Relaxed crystal structures

AgGa2Te4 (R-3m), relaxed in r2SCAN+rVV10:
{"group": "R-3m", "cell": {"a": 4.157, "c": 42.44}, "sites": [["Ag", "3a", 0, 0, 0], ["Ga", "6c", 0, 0, 0.2363], ["Te", "6c", 0, 0, 0.1258], ["Te", "6c", 0, 0, 0.2967]]}

LiGa2Te4 (R-3m), no spin, relaxed in r2SCAN+rVV10:
{"group": "R-3m", "cell": {"a": 4.088, "c": 42.616}, "sites": [["Li", "3a", 0, 0, 0], ["Ga", "6c", 0, 0, 0.2376], ["Te", "6c", 0, 0, 0.1251], ["Te", "6c", 0, 0, 0.297]]}

Zn2ScTe4 (R-3m), relaxed in r2SCAN+rVV10:
{"group": "R-3m", "cell": {"a": 4.185, "c": 40.833}, "sites": [["Sc", "3a", 0, 0, 0], ["Zn", "6c", 0, 0, 0.2284], ["Te", "6c", 0, 0, 0.1289], ["Te", "6c", 0, 0, 0.2934]]}

BiCd2Te4 (R-3m), relaxed in r2SCAN+rVV10:
{"group": "R-3m", "cell": {"a": 4.501, "c": 42.636}, "sites": [["Bi", "3a", 0, 0, 0], ["Cd", "6c", 0, 0, 0.2258], ["Te", "6c", 0, 0, 0.1321], ["Te", "6c", 0, 0, 0.2925]]}

Cu2HfTe4 (R-3m), relaxed in r2SCAN+rVV10:
{"group": "R-3m", "cell": {"a": 4.157, "c": 37.89}, "sites": [["Hf", "3a", 0, 0, 0], ["Cu", "6c", 0, 0, 0.2211], ["Te", "6c", 0, 0, 0.4632], ["Te", "6c", 0, 0, 0.2896]]}

YHg2Te4 (R-3m), relaxed in r2SCAN+rVV10:
{"group": "R-3m", "cell": {"a": 4.425, "c": 43.064}, "sites": [["Y", "3a", 0, 0, 0], ["Hg", "6c", 0, 0, 0.2284], ["Te", "6c", 0, 0, 0.1318], ["Te", "6c", 0, 0, 0.294]]}

Zn2ZrTe4 (R-3m), relaxed in r2SCAN:
{"group": "R-3m", "cell": {"a": 4.171, "c": 43.979}, "sites": [["Zr", "3a", 0, 0, 0], ["Zn", "6c", 0, 0, 0.2296], ["Te", "6c", 0, 0, 0.1233], ["Te", "6c", 0, 0, 0.2947]]}

AgSc2Te4 (R-3m), relaxed in r2SCAN:
{"group": "R-3m", "cell": {"a": 4.145, "c": 41.093}, "sites": [["Ag", "3a", 0, 0, 0], ["Sc", "6c", 0, 0, 0.4208], ["Te", "6c", 0, 0, 0.1262], ["Te", "6c", 0, 0, 0.2893]]}

LiSc2Te4 (R-3m), relaxed in r2SCAN:
{"group": "R-3m", "cell": {"a": 4.084, "c": 41.571}, "sites": [["Li", "3a", 0, 0, 0], ["Sc", "6c", 0, 0, 0.4194], ["Te", "6c", 0, 0, 0.1264], ["Te", "6c", 0, 0, 0.2897]]}

LiLu2Te4 (R-3m), relaxed in r2SCAN:
{"group": "R-3m", "cell": {"a": 4.224, "c": 41.949}, "sites": [["Li", "3a", 0, 0, 0], ["Lu", "6c", 0, 0, 0.4189], ["Te", "6c", 0, 0, 0.1265], ["Te", "6c", 0, 0, 0.2912]]}

KLu2Te4 (R-3m), relaxed in r2SCAN:
{"group": "R-3m", "cell": {"a": 4.33, "c": 44.585}, "sites": [["K", "3a", 0, 0, 0], ["Lu", "6c", 0, 0, 0.4271], ["Te", "6c", 0, 0, 0.1311], ["Te", "6c", 0, 0, 0.2788]]}

LiLu2Te4 (R-3m), relaxed in r2SCAN+rVV10:
{"group": "R-3m", "cell": {"a": 4.186, "c": 41.876}, "sites": [["Li", "3a", 0, 0, 0], ["Lu", "6c", 0, 0, 0.0854], ["Te", "6c", 0, 0, 0.2068], ["Te", "6c", 0, 0, 0.3747]]}

LiSc2Te4 (C2/m), relaxed in r2SCAN+rVV10:
{"group": "I2/m", "cell": {"a": 7.025, "b": 4.053, "c": 13.782, "beta": 89.73}, "sites": [["Li", "2a", 0, 0, 0], ["Sc", "4i", 0.0064, 0, 0.2518], ["Te", "4i", 0.3361, 0, 0.1227], ["Te", "4i", 0.6674, 0, 0.3732]]}

LiSc2Te4 (Fd-3m), relaxed in r2SCAN+rVV10:
{"group": "Fd-3m", "origin": 2, "cell": {"a": 11.892}, "sites": [["Li", "8a", 0.125, 0.125, 0.125], ["Sc", "16d", 0.5, 0.5, 0.5], ["Te", "32e", 0.2553, 0.2553, 0.2553]]}
